Relaxed point defects in CsZn3CdGa3Al2Se9Te3 (P1)

Each is one defect in a periodic cell, named by the atoms that it adds and removes. Nearby atoms may have rearranged, and its site needn't be the most stable one. Unless it was free, the lattice is the bulk crystal's, which may come from another functional.

Se in place of one Zn atom (Al6Cd3Cs3Ga9Se28Te9Zn8, charge +2), relaxed in r2SCAN+rVV10:
66
Lattice="-5.4308 4.8465 7.7664 6.2613 -3.6694 7.821 8.8824 12.1461 -7.8346" pbc="T T T"
Ga 7.876 9 -4.38
Zn 6.195 14.026 -2.616
Se 8.776 10.25 -2.442
Se 5.355 11.871 -1.805
Al 10.458 8.849 -1.519
Se 4.594 5.252 -1.38
Se 9.538 6.882 -0.655
Ga 6.252 3.881 -0.386
Ga 3.467 12.354 -0.414
Cs 6.163 8.408 -0.147
Cd 2.685 5.633 0.373
Te 2.733 10.015 0.535
Te 11.682 9.955 0.571
Te 1.586 3.1 1.046
Te 7.838 11.614 1.063
Te 7.211 5.177 1.716
Te 4.448 13.684 1.698
Ga 3.651 2.122 2.279
Ga 0.812 10.485 2.328
Ga 9.745 10.456 2.379
Se 3.616 6.879 2.476
Se 12.572 6.867 2.522
Se -0.074 8.319 2.846
Se 2.679 -0.049 2.946
Se 8.868 8.307 2.884
Al -0.024 3.602 3.046
Al 8.934 3.607 3.016
Al 6.091 12.032 2.958
Ga 5.247 5.432 3.42
Se -0.934 1.482 3.546
Se 8.05 1.465 3.529
Se 5.26 9.915 3.518
Zn 10.642 7.121 4.046
Zn 1.713 7.177 4.014
Se 4.373 3.295 4.227
Se 1.626 11.739 4.226
Se 10.583 11.739 4.251
Zn -1.752 8.792 4.558
Zn 7.165 8.762 4.591
Zn 0.837 0.292 4.731
Se 0.865 4.916 4.82
Se 9.811 4.881 4.843
Se 6.975 13.173 4.91
Zn 6.348 2.074 5.093
Zn 3.519 10.389 5.15
Se -2.822 6.618 5.347
Se 6.108 6.616 5.371
Se 5.403 -0.219 6.005
Se 2.689 8.216 5.986
Al -1.066 5.246 6.211
Al 7.873 5.247 6.216
Se 1.927 1.634 6.432
Se 8.096 10.094 6.407
Se -2.047 3.297 7.116
Se 6.898 3.268 7.111
Ga 3.426 0.163 7.515
Cs 3.573 4.816 7.591
Cs 9.683 13.177 7.631
Cd -0.051 1.947 8.167
Cd 6.182 10.464 8.191
Te 0.098 6.364 8.326
Te 5.16 7.964 8.838
Te 4.549 1.539 9.49
Se 1.147 3.243 10.189
Ga 2.62 1.654 11.286
Se -0.963 3.508 11.8

Se in place of one Zn atom (Al6Cd3Cs3Ga9Se28Te9Zn8, charge +1, atomic moments summing to 0.7 μB), relaxed in r2SCAN+rVV10:
66
Lattice="-5.4308 4.8465 7.7664 6.2613 -3.6694 7.821 8.8824 12.1461 -7.8346" pbc="T T T"
Ga 7.884 8.999 -4.378
Zn 6.197 14.029 -2.619
Se 8.768 10.227 -2.433
Se 5.353 11.871 -1.804
Al 10.502 8.817 -1.579
Se 4.588 5.243 -1.372
Se 9.527 6.882 -0.659
Ga 6.229 3.856 -0.368
Ga 3.469 12.362 -0.403
Cs 6.167 8.402 -0.145
Cd 2.668 5.647 0.373
Te 2.739 10.024 0.547
Te 11.671 9.953 0.548
Te 1.58 3.13 1.026
Te 7.811 11.598 1.078
Te 7.197 5.169 1.726
Te 4.451 13.677 1.703
Ga 3.576 2.097 2.301
Ga 0.808 10.478 2.333
Ga 9.75 10.452 2.352
Se 3.605 6.867 2.49
Se 12.57 6.854 2.511
Se 2.596 -0.042 2.911
Se -0.086 8.316 2.855
Se 8.861 8.309 2.889
Al -0.018 3.582 3.039
Al 8.922 3.605 3.033
Al 6.106 12.043 3.02
Ga 5.226 5.403 3.432
Se -0.943 1.472 3.545
Se 5.236 9.91 3.501
Se 8.032 1.481 3.576
Zn 10.651 7.137 4.037
Zn 1.693 7.154 4.021
Se 4.371 3.274 4.241
Se 1.634 11.728 4.224
Se 10.59 11.724 4.233
Zn -1.77 8.778 4.567
Zn 7.141 8.777 4.581
Zn 0.843 0.266 4.705
Se 0.861 4.897 4.828
Se 9.813 4.898 4.842
Se 6.997 13.23 4.87
Zn 6.33 2.048 5.181
Zn 3.522 10.362 5.166
Se -2.826 6.597 5.343
Se 6.102 6.619 5.365
Se 2.667 8.191 5.999
Se 5.456 -0.166 6.101
Al -1.072 5.234 6.22
Al 7.881 5.279 6.219
Se 1.91 1.602 6.424
Se 8.096 10.085 6.406
Se -2.043 3.281 7.123
Se 6.907 3.33 7.139
Ga 3.443 0.165 7.507
Cs 3.562 4.803 7.593
Cs 9.669 13.195 7.59
Cd -0.047 1.92 8.186
Cd 6.17 10.462 8.172
Te 0.062 6.35 8.352
Te 5.147 7.958 8.851
Te 4.583 1.505 9.495
Se 1.278 3.2 10.093
Ga 2.644 1.629 11.257
Se -0.773 3.854 11.675

Se in place of one Ga atom (Al6Cd3Cs3Ga8Se28Te9Zn9, charge +3), loosely relaxed in r2SCAN+rVV10:
66
Lattice="-5.4308 4.8465 7.7664 6.2613 -3.6694 7.821 8.8824 12.1461 -7.8346" pbc="T T T"
Ga 7.858 8.955 -4.488
Zn 6.226 14.04 -2.61
Se 8.737 10.207 -2.536
Se 5.38 11.854 -1.853
Al 10.523 8.835 -1.745
Se 4.629 5.299 -1.359
Se 9.601 6.914 -0.751
Ga 3.487 12.331 -0.461
Ga 6.228 3.87 -0.33
Cs 6.232 8.395 -0.174
Cd 2.686 5.659 0.389
Te 2.776 9.943 0.501
Te 11.674 9.927 0.472
Te 7.874 11.608 0.967
Te 1.57 3.19 1.096
Te 4.452 13.632 1.638
Te 7.229 5.185 1.745
Ga 0.822 10.456 2.16
Ga 3.523 2.028 2.371
Se 12.523 6.815 2.404
Ga 9.752 10.533 2.37
Se 3.604 6.869 2.528
Se 2.649 -0.159 2.833
Se 8.933 8.342 2.815
Al 6.172 12.055 2.916
Al 8.898 3.568 3.065
Al 0.069 3.711 3.145
Se -0.192 8.006 3.167
Ga 5.242 5.395 3.438
Se 5.293 9.941 3.444
Se -0.95 1.598 3.514
Se 7.99 1.436 3.619
Zn 10.663 7.121 4
Se 1.585 11.645 4.123
Zn 1.847 6.968 4.195
Se 10.726 11.826 4.151
Se 4.335 3.29 4.261
Zn 0.847 0.172 4.424
Zn 7.186 8.775 4.511
Se 7.089 13.354 4.731
Se 9.84 4.88 4.819
Zn -1.971 8.774 4.826
Se 0.906 4.823 5.063
Zn 3.546 10.394 5.067
Zn 6.239 2.025 5.183
Se 6.135 6.636 5.341
Se -2.928 6.627 5.595
Se 5.294 -0.261 5.97
Se 2.696 8.266 6.038
Al 7.884 5.247 6.165
Se 1.843 1.52 6.335
Se 8.13 10.069 6.349
Al -1.101 5.25 6.363
Se 6.91 3.308 7.115
Se -2.04 3.247 7.16
Se 3.489 0.239 7.447
Cs 3.472 4.779 7.536
Cs 9.709 13.181 7.667
Cd 6.167 10.347 8.077
Cd -0.036 2 8.308
Te 0.058 6.394 8.428
Te 5.059 7.842 8.826
Te 4.895 2.194 9.847
Se 1.004 3.287 10.335
Ga 2.638 1.881 11.358
Zn -1.061 3.406 11.696

Se in place of one Ga atom (Al6Cd3Cs3Ga8Se28Te9Zn9, charge +1), relaxed in r2SCAN+rVV10:
66
Lattice="-5.4308 4.8465 7.7664 6.2613 -3.6694 7.821 8.8824 12.1461 -7.8346" pbc="T T T"
Ga 7.907 9.001 -4.38
Zn 6.204 14.023 -2.635
Se 8.789 10.257 -2.449
Se 5.355 11.864 -1.808
Al 10.546 8.874 -1.606
Se 4.596 5.267 -1.363
Se 9.588 6.926 -0.698
Ga 6.224 3.859 -0.366
Ga 3.464 12.341 -0.411
Cs 6.188 8.402 -0.145
Cd 2.671 5.637 0.396
Te 2.742 9.996 0.542
Te 11.686 9.842 0.615
Te 7.851 11.604 1.031
Te 1.618 3.133 1.075
Te 7.204 5.177 1.725
Te 4.459 13.663 1.676
Ga 0.821 10.482 2.33
Ga 3.567 1.993 2.356
Ga 9.743 10.454 2.379
Se 12.561 6.84 2.515
Se 3.628 6.871 2.502
Se 2.667 -0.168 2.875
Se -0.064 8.317 2.898
Se 8.859 8.3 2.886
Al 8.917 3.601 3.029
Al 6.165 12.084 2.984
Al -0.009 3.603 3.054
Ga 5.228 5.376 3.437
Se -0.945 1.493 3.53
Se 8.046 1.462 3.541
Se 5.291 9.964 3.512
Zn 10.639 7.121 4.047
Zn 1.74 7.16 4.049
Se 1.638 11.743 4.228
Se 10.595 11.733 4.239
Se 4.384 3.247 4.25
Zn 0.911 0.225 4.523
Zn -1.773 8.804 4.587
Zn 7.159 8.771 4.6
Se 9.801 4.886 4.846
Se 7.07 13.393 4.791
Se 0.855 4.915 4.859
Zn 3.54 10.396 5.143
Zn 6.32 1.966 5.153
Se -2.857 6.645 5.374
Se 6.105 6.606 5.364
Se 5.466 -0.285 5.931
Se 2.691 8.236 6.014
Al 7.861 5.238 6.225
Al -1.098 5.26 6.229
Se 1.816 1.696 6.304
Se 8.117 10.097 6.406
Se -2.056 3.284 7.095
Se 6.895 3.269 7.116
Se 3.497 0.233 7.378
Cs 3.52 4.793 7.626
Cs 9.72 13.205 7.654
Cd -0.061 1.981 8.219
Cd 6.183 10.448 8.16
Te 0.053 6.358 8.346
Te 5.15 7.947 8.852
Te 4.601 1.665 9.657
Se 0.971 3.217 10.288
Ga 2.533 1.713 11.286
Zn -1.008 3.442 11.741

Se in place of one Ga atom (Al6Cd3Cs3Ga8Se28Te9Zn9, charge +2, atomic moments summing to 0.6 μB), relaxed in r2SCAN+rVV10:
66
Lattice="-5.4308 4.8465 7.7664 6.2613 -3.6694 7.821 8.8824 12.1461 -7.8346" pbc="T T T"
Ga 7.902 8.988 -4.429
Zn 6.202 14.026 -2.622
Se 8.779 10.238 -2.482
Se 5.364 11.854 -1.825
Al 10.535 8.84 -1.673
Se 4.606 5.293 -1.353
Se 9.598 6.916 -0.706
Ga 6.228 3.871 -0.359
Ga 3.472 12.32 -0.424
Cs 6.201 8.395 -0.161
Cd 2.677 5.658 0.402
Te 2.751 9.971 0.537
Te 11.679 9.87 0.555
Te 7.869 11.605 1.002
Te 1.602 3.157 1.072
Te 7.21 5.181 1.733
Te 4.467 13.655 1.655
Ga 0.81 10.435 2.288
Ga 3.552 2.011 2.354
Ga 9.735 10.474 2.386
Se 12.545 6.833 2.46
Se 3.627 6.88 2.515
Se 2.671 -0.166 2.854
Se 8.885 8.303 2.854
Al 8.903 3.587 3.044
Se -0.081 8.25 3.007
Al 6.169 12.069 2.954
Al 0.009 3.641 3.071
Ga 5.237 5.392 3.441
Se -0.947 1.529 3.533
Se 5.298 9.953 3.493
Se 8.012 1.452 3.583
Zn 10.651 7.117 4.025
Zn 1.786 7.109 4.105
Se 1.627 11.719 4.183
Se 10.629 11.763 4.212
Se 4.352 3.273 4.25
Zn 0.894 0.193 4.47
Zn 7.173 8.762 4.571
Zn -1.829 8.805 4.664
Se 9.815 4.883 4.835
Se 7.084 13.37 4.768
Se 0.868 4.895 4.913
Zn 3.542 10.399 5.119
Zn 6.276 2.012 5.167
Se -2.873 6.646 5.43
Se 6.117 6.616 5.365
Se 5.35 -0.257 5.974
Se 2.706 8.248 6.038
Al 7.874 5.245 6.209
Se 1.841 1.601 6.322
Al -1.097 5.263 6.272
Se 8.131 10.08 6.386
Se -2.043 3.272 7.114
Se 6.892 3.291 7.125
Se 3.487 0.233 7.433
Cs 3.499 4.815 7.572
Cs 9.731 13.186 7.657
Cd 6.181 10.384 8.125
Cd -0.056 1.998 8.266
Te 0.055 6.379 8.369
Te 5.117 7.898 8.853
Te 4.688 1.838 9.703
Se 0.98 3.254 10.318
Ga 2.564 1.761 11.3
Zn -1.035 3.416 11.727

Se in place of one Al atom (Al5Cd3Cs3Ga9Se28Te9Zn9, charge +1), loosely relaxed in r2SCAN+rVV10:
66
Lattice="-5.4308 4.8465 7.7664 6.2613 -3.6694 7.821 8.8824 12.1461 -7.8346" pbc="T T T"
Ga 7.921 9.006 -4.352
Zn 6.204 13.994 -2.676
Se 8.796 10.23 -2.416
Se 5.358 11.861 -1.803
Al 10.574 8.873 -1.581
Se 4.549 5.246 -1.342
Se 9.604 6.94 -0.66
Ga 6.214 3.874 -0.35
Ga 3.468 12.349 -0.403
Cs 6.188 8.399 -0.136
Cd 2.619 5.664 0.403
Te 2.743 10.005 0.543
Te 11.69 10.018 0.538
Te 1.605 3.055 1.035
Te 7.821 11.609 1.032
Te 7.195 5.188 1.736
Te 4.452 13.671 1.684
Ga 0.828 10.488 2.341
Ga 9.745 10.464 2.326
Ga 3.57 1.959 2.428
Se 3.606 6.864 2.501
Se 12.6 6.888 2.562
Se 2.671 -0.204 2.867
Se -0.077 8.332 2.873
Se 8.865 8.314 2.878
Al 8.915 3.61 3.039
Al 6.158 12.084 2.988
Se -0.077 3.561 3.079
Ga 5.215 5.373 3.441
Se -0.954 1.266 3.457
Se 8.029 1.481 3.542
Se 5.27 9.969 3.529
Zn 1.725 7.223 4.049
Zn 10.628 7.136 4.051
Se 10.624 11.722 4.195
Se 1.63 11.75 4.239
Se 4.362 3.258 4.279
Zn 0.998 0.171 4.608
Zn -1.785 8.811 4.561
Zn 7.155 8.775 4.584
Se 7.07 13.389 4.782
Se 9.796 4.9 4.853
Se 0.984 5.015 5.025
Zn 6.28 1.893 5.176
Zn 3.544 10.432 5.176
Se -2.828 6.626 5.333
Se 6.093 6.614 5.363
Se 5.412 -0.277 6.004
Se 2.681 8.266 6.028
Al -1.085 5.263 6.226
Al 7.852 5.251 6.227
Se 1.87 1.613 6.359
Se 8.116 10.089 6.402
Se -2.022 3.257 7.035
Se 6.87 3.28 7.099
Ga 3.489 0.194 7.354
Cs 9.691 13.18 7.542
Cs 3.521 4.854 7.678
Cd -0.014 1.954 8.185
Cd 6.223 10.51 8.185
Te 0.01 6.381 8.362
Te 5.184 8.009 8.877
Te 4.436 1.631 9.382
Se 0.952 3.217 10.277
Ga 2.531 1.709 11.219
Zn -0.971 3.47 11.804

Te in place of one Cs atom (Al6Cd3Cs2Ga9Se27Te10Zn9, charge +1), loosely relaxed in r2SCAN+rVV10:
66
Lattice="-5.4308 4.8465 7.7664 6.2613 -3.6694 7.821 8.8824 12.1461 -7.8346" pbc="T T T"
Ga 7.956 8.956 -4.342
Zn 6.22 14.037 -2.679
Se 8.797 10.229 -2.437
Se 5.399 11.859 -1.822
Al 10.577 8.899 -1.576
Se 4.515 5.338 -1.426
Se 9.618 6.919 -0.65
Ga 3.53 12.314 -0.401
Ga 6.072 3.957 -0.328
Cs 6.224 8.44 -0.166
Cd 2.61 5.645 0.401
Te 2.785 9.958 0.538
Te 11.726 9.994 0.544
Te 1.633 3.102 1.041
Te 7.868 11.625 1.024
Te 7.15 5.251 1.746
Te 4.481 13.633 1.698
Ga 9.795 10.485 2.324
Ga 0.973 10.333 2.415
Ga 3.458 1.984 2.498
Se 3.616 6.85 2.519
Se 12.591 6.759 2.544
Se 8.914 8.312 2.836
Se 2.653 -0.21 2.916
Al -0.107 3.577 2.95
Se -0.029 8.24 2.88
Al 8.9 3.703 3.035
Al 6.215 12.065 2.986
Se -0.929 1.435 3.516
Se 8.117 1.492 3.539
Ga 5.199 5.373 3.507
Se 5.328 9.926 3.506
Zn 1.695 6.961 4.023
Zn 10.655 7.149 4.042
Se 10.609 11.753 4.203
Se 4.356 3.253 4.314
Se 1.714 11.658 4.281
Zn 7.213 8.705 4.549
Zn 0.952 0.276 4.638
Zn -1.708 8.703 4.578
Se 0.867 4.774 4.807
Se 7.072 13.369 4.801
Se 9.778 4.938 4.871
Zn 6.205 1.859 5.179
Zn 3.694 10.429 5.177
Se -2.817 6.594 5.31
Se 6.091 6.635 5.406
Se 5.436 -0.311 6.002
Al -1.097 5.151 6.11
Se 2.572 8.16 6.058
Al 7.821 5.227 6.248
Se 8.199 10.045 6.347
Se 1.938 1.615 6.398
Se -2.048 3.245 7.094
Se 6.869 3.241 7.068
Ga 3.546 0.207 7.407
Cs 9.74 13.215 7.629
Cd 6.333 10.604 8.054
Cd 0.043 1.993 8.166
Te -0.091 6.399 8.285
Te 2.967 6.511 8.366
Te 5.347 8.057 9.006
Te 4.525 1.576 9.464
Se 0.952 3.251 10.277
Ga 2.545 1.72 11.171
Zn -0.962 3.451 11.798

Te in place of one Cs atom (Al6Cd3Cs2Ga9Se27Te10Zn9, charge +3), loosely relaxed in r2SCAN+rVV10:
66
Lattice="-5.4308 4.8465 7.7664 6.2613 -3.6694 7.821 8.8824 12.1461 -7.8346" pbc="T T T"
Ga 7.886 9.009 -4.427
Zn 6.197 14.093 -2.665
Se 8.755 10.242 -2.481
Se 5.395 11.926 -1.847
Al 10.503 8.866 -1.599
Se 4.772 5.19 -1.333
Se 9.55 6.88 -0.75
Ga 3.48 12.334 -0.463
Cs 6.248 8.479 -0.168
Cd 2.898 5.484 0.492
Te 2.742 9.958 0.496
Te 11.669 9.958 0.547
Te 1.64 3.057 0.967
Te 7.868 11.676 1.032
Te 4.443 13.645 1.648
Te 7.27 5.227 1.774
Ga 0.802 10.456 2.256
Ga 9.772 10.505 2.322
Se 12.571 6.802 2.373
Ga 3.411 2.014 2.545
Se 3.667 6.927 2.475
Se -0.066 8.279 2.799
Se 8.899 8.357 2.836
Se 2.595 -0.182 2.854
Al -0.039 3.616 2.944
Al 6.151 12.099 2.95
Al 9.034 3.728 3.043
Ga 5.249 5.431 3.447
Se 5.308 9.957 3.435
Se -0.959 1.519 3.499
Zn 10.752 7.266 3.943
Zn 1.723 7.144 3.995
Se 7.984 1.726 4.096
Se 1.623 11.716 4.13
Zn 4.167 -1.333 4.214
Se 10.6 11.831 4.192
Se 4.17 3.416 4.325
Zn 7.182 8.778 4.526
Zn 0.863 0.264 4.609
Zn -1.538 8.679 4.654
Se 0.924 4.872 4.758
Se 10.01 5.011 4.773
Se 7.048 13.369 4.795
Zn 3.553 10.402 5.046
Zn 5.665 1.87 5.304
Se -2.746 6.624 5.35
Se 6.161 6.594 5.363
Se 2.834 8.168 5.908
Se 5.357 -0.348 6.058
Al -1.003 5.139 6.096
Al 8.024 5.323 6.069
Se 1.955 1.622 6.335
Se 8.073 10.045 6.391
Se 7.492 2.984 6.498
Se -2.043 3.323 7.116
Ga 1.117 8.801 7.367
Ga 3.425 0.144 7.459
Cs 9.638 13.169 7.631
Cd -0.004 1.93 7.985
Cd 6.09 10.325 8.112
Te 0.041 6.463 8.382
Te 4.994 7.747 8.791
Te 2.344 5.066 9.261
Te 4.602 1.614 9.357
Se 0.908 3.117 10.317
Ga 2.771 1.676 11.21

Te in place of one Cs atom (Al6Cd3Cs2Ga9Se27Te10Zn9, charge -1), loosely relaxed in r2SCAN+rVV10:
66
Lattice="-5.4308 4.8465 7.7664 6.2613 -3.6694 7.821 8.8824 12.1461 -7.8346" pbc="T T T"
Ga 7.887 9.019 -4.421
Zn 6.227 14.054 -2.662
Se 8.768 10.287 -2.509
Se 5.34 11.865 -1.853
Al 10.524 8.932 -1.611
Se 4.648 5.205 -1.337
Se 9.556 6.963 -0.726
Ga 3.47 12.338 -0.423
Cs 6.179 8.392 -0.109
Cd 2.69 5.629 0.367
Te 2.735 10.01 0.542
Te 11.677 10.043 0.516
Te 7.854 11.656 1.02
Te 1.627 3.145 1.084
Te 4.448 13.692 1.649
Te 7.208 5.132 1.764
Ga 9.781 10.498 2.321
Ga 3.604 2.024 2.351
Se 12.454 6.717 2.42
Ga 0.832 10.37 2.38
Se 3.657 6.861 2.496
Se 8.894 8.33 2.808
Se 2.675 -0.136 2.906
Al -0.071 3.658 3.005
Se -0.005 8.242 2.986
Al 6.178 12.124 2.967
Al 8.815 3.525 3.127
Se -0.925 1.496 3.523
Ga 5.211 5.363 3.489
Se 5.286 10.017 3.496
Se 7.963 1.436 3.711
Zn 10.599 7.097 4.023
Zn 1.806 7.119 4.116
Se 1.599 11.776 4.194
Se 10.608 11.75 4.209
Se 4.343 3.268 4.301
Zn 7.185 8.76 4.492
Zn 0.984 0.347 4.61
Zn -1.781 8.77 4.604
Se 0.88 4.873 4.841
Se 7.035 13.428 4.785
Se 9.778 4.87 4.865
Zn 3.489 10.448 5.101
Zn 6.226 1.948 5.305
Se 6.171 6.673 5.319
Se -2.823 6.607 5.4
Se 2.763 8.32 5.993
Se 5.401 -0.266 6.069
Al -1.04 5.24 6.232
Al 7.82 5.233 6.25
Se 1.915 1.675 6.425
Se 8.111 10.069 6.357
Se -2.042 3.273 7.099
Se 6.909 3.29 7.204
Ga 3.527 0.273 7.446
Ga 0.86 8.633 7.414
Cs 9.716 13.277 7.616
Te 3.87 5.47 8.026
Cd 6.111 10.381 8
Cd 0.032 2.041 8.213
Te 0.11 6.303 8.379
Te 5.055 7.761 8.897
Te 4.507 1.61 9.514
Se 0.941 3.24 10.353
Ga 2.564 1.756 11.26
Zn -0.982 3.541 11.842

Te in place of one Cs atom (Al6Cd3Cs2Ga9Se27Te10Zn9, charge -3), relaxed in r2SCAN+rVV10:
66
Lattice="-5.4308 4.8465 7.7664 6.2613 -3.6694 7.821 8.8824 12.1461 -7.8346" pbc="T T T"
Ga 7.871 9.05 -4.372
Zn 6.245 14.103 -2.629
Se 8.733 10.271 -2.449
Se 5.338 11.921 -1.804
Al 10.497 8.933 -1.553
Se 4.708 5.108 -1.236
Se 9.576 6.957 -0.671
Ga 3.452 12.369 -0.388
Cs 6.198 8.366 -0.067
Cd 2.662 5.561 0.408
Te 11.659 10.093 0.539
Te 2.748 10.023 0.557
Te 1.504 3.142 1.033
Te 7.849 11.708 1.074
Te 4.438 13.711 1.681
Te 7.195 5.092 1.814
Ga 3.836 2.04 2.016
Ga 0.773 10.457 2.33
Ga 9.771 10.533 2.367
Se 3.692 6.846 2.497
Se 12.546 6.887 2.493
Se 2.619 -0.099 2.821
Al -0.191 3.688 2.876
Se -0.001 8.299 2.947
Se 8.88 8.37 2.896
Al 6.163 12.152 3.011
Al 8.929 3.545 3.076
Se -0.994 1.521 3.501
Se 5.292 10.034 3.539
Ga 5.174 5.286 3.553
Se 8.054 1.473 3.745
Zn 10.644 7.148 4.049
Zn 4.287 -1.244 4.081
Zn 1.809 7.113 4.084
Se 1.595 11.788 4.193
Se 4.292 3.215 4.275
Se 10.597 11.775 4.259
Zn 0.939 0.299 4.501
Zn -1.716 8.778 4.641
Zn 7.162 8.779 4.607
Se 0.877 4.846 4.651
Se 7.002 13.447 4.835
Se 9.838 4.905 4.86
Zn 3.48 10.471 5.146
Zn 6.186 1.993 5.246
Se -2.701 6.596 5.436
Se 6.158 6.642 5.375
Se 5.337 -0.227 6.039
Se 2.815 8.314 5.957
Al -0.864 5.224 6.23
Al 7.871 5.241 6.24
Se 1.806 1.602 6.329
Se 8.07 10.112 6.457
Se -1.981 3.314 7.119
Se 6.933 3.314 7.178
Ga 3.469 0.339 7.415
Te 3.217 4.87 7.49
Ga 0.94 8.489 7.469
Cd 0.107 2.104 8.242
Cd 6.098 10.358 8.247
Te 0.736 5.977 8.273
Te 5.087 7.854 8.826
Te 4.407 1.7 9.479
Se 0.857 3.222 10.483
Ga 2.562 1.79 11.311
Cs 0.852 1.159 15.468

Te in place of one Cs atom (Al6Cd3Cs2Ga9Se27Te10Zn9, charge +2, atomic moments summing to 0.6 μB), relaxed in r2SCAN+rVV10:
66
Lattice="-5.4308 4.8465 7.7664 6.2613 -3.6694 7.821 8.8824 12.1461 -7.8346" pbc="T T T"
Ga 7.893 9.009 -4.423
Zn 6.224 14.046 -2.672
Se 8.778 10.257 -2.491
Se 5.373 11.889 -1.847
Al 10.524 8.881 -1.609
Se 4.696 5.276 -1.339
Se 9.564 6.901 -0.758
Ga 3.469 12.344 -0.46
Cs 6.245 8.492 -0.155
Cd 2.704 5.61 0.374
Te 2.736 9.996 0.485
Te 11.685 9.975 0.535
Te 1.605 3.11 0.965
Te 7.904 11.715 1.042
Te 4.442 13.673 1.633
Te 7.233 5.201 1.739
Ga 0.823 10.447 2.275
Ga 9.784 10.486 2.327
Ga 3.491 2.022 2.371
Se 12.529 6.77 2.405
Se 3.662 6.9 2.433
Se 2.615 -0.156 2.812
Se 8.892 8.337 2.831
Se -0.006 8.267 2.855
Al 6.156 12.123 2.941
Al -0.02 3.597 2.966
Al 8.993 3.702 2.98
Ga 5.22 5.41 3.43
Se 5.299 9.99 3.438
Se -0.937 1.486 3.494
Se 8.092 1.549 3.868
Zn 1.793 7.099 4.016
Zn 10.69 7.179 3.984
Se 1.616 11.732 4.147
Zn 4.172 -1.275 4.195
Se 4.264 3.323 4.23
Se 10.602 11.771 4.218
Zn 7.161 8.771 4.512
Zn 0.921 0.28 4.587
Zn -1.496 8.65 4.702
Se 0.918 4.859 4.779
Se 9.86 4.922 4.815
Se 7.062 13.405 4.772
Zn 3.531 10.397 5.06
Zn 5.927 1.931 5.283
Se -2.765 6.605 5.335
Se 6.117 6.627 5.329
Se 2.77 8.207 5.949
Se 5.405 -0.311 6.006
Al -1.012 5.169 6.133
Al 7.875 5.264 6.153
Se 1.996 1.63 6.332
Se 8.074 10.059 6.37
Se 6.981 3.241 7.002
Se -2.035 3.289 7.091
Ga 3.496 0.161 7.431
Ga 0.956 8.754 7.368
Cs 9.659 13.183 7.618
Cd 0.047 1.986 7.99
Cd 6.102 10.338 8.091
Te 0.001 6.444 8.293
Te 5.034 7.738 8.774
Te 4.593 1.568 9.408
Te 2.74 4.97 9.467
Se 1.008 3.17 10.306
Ga 2.744 1.628 11.228

Te in place of one Cs atom (Al6Cd3Cs2Ga9Se27Te10Zn9, charge -2, atomic moments summing to 0.6 μB), relaxed in r2SCAN+rVV10:
66
Lattice="-5.4308 4.8465 7.7664 6.2613 -3.6694 7.821 8.8824 12.1461 -7.8346" pbc="T T T"
Ga 7.866 9.043 -4.396
Zn 6.257 14.059 -2.671
Se 8.763 10.277 -2.485
Se 5.339 11.901 -1.82
Al 10.513 8.923 -1.572
Se 4.681 5.184 -1.288
Se 9.566 6.955 -0.685
Ga 3.461 12.369 -0.398
Cs 6.201 8.389 -0.084
Cd 2.706 5.624 0.411
Te 11.672 10.067 0.525
Te 2.749 10.032 0.568
Te 1.618 3.124 1.07
Te 7.85 11.693 1.061
Te 4.448 13.723 1.677
Te 7.182 5.129 1.809
Ga 3.696 2.036 2.268
Ga 0.761 10.456 2.328
Ga 9.781 10.529 2.35
Se 3.667 6.866 2.543
Se 12.524 6.854 2.458
Se 2.698 -0.129 2.864
Al -0.142 3.648 2.921
Se -0.039 8.302 2.933
Se 8.885 8.372 2.874
Al 6.164 12.145 3
Al 8.902 3.551 3.077
Se -0.937 1.472 3.481
Se 5.294 10.029 3.546
Ga 5.189 5.346 3.575
Se 8.023 1.467 3.701
Zn 10.638 7.139 4.032
Zn 1.758 7.127 4.095
Se 1.596 11.783 4.191
Se 10.62 11.763 4.246
Se 4.311 3.24 4.321
Zn 0.976 0.299 4.537
Zn -1.747 8.783 4.627
Zn 7.19 8.797 4.593
Se 0.861 4.86 4.721
Se 7.024 13.443 4.819
Se 9.828 4.902 4.852
Zn 3.47 10.445 5.147
Zn 6.237 1.988 5.29
Se -2.76 6.597 5.393
Se 6.186 6.667 5.385
Se 2.76 8.289 5.993
Se 5.383 -0.222 6.069
Al -0.961 5.223 6.213
Al 7.883 5.243 6.252
Se 1.856 1.627 6.359
Se 8.083 10.121 6.451
Se -2 3.278 7.088
Se 6.954 3.314 7.207
Ga 3.495 0.312 7.434
Te 3.364 4.757 7.36
Ga 0.884 8.589 7.455
Cs 9.727 13.285 7.623
Cd 0.093 2.092 8.234
Cd 6.078 10.33 8.195
Te 0.266 6.204 8.374
Te 5.036 7.808 8.82
Te 4.492 1.666 9.476
Se 0.936 3.242 10.414
Ga 2.587 1.757 11.259
Zn -1.008 3.556 11.86
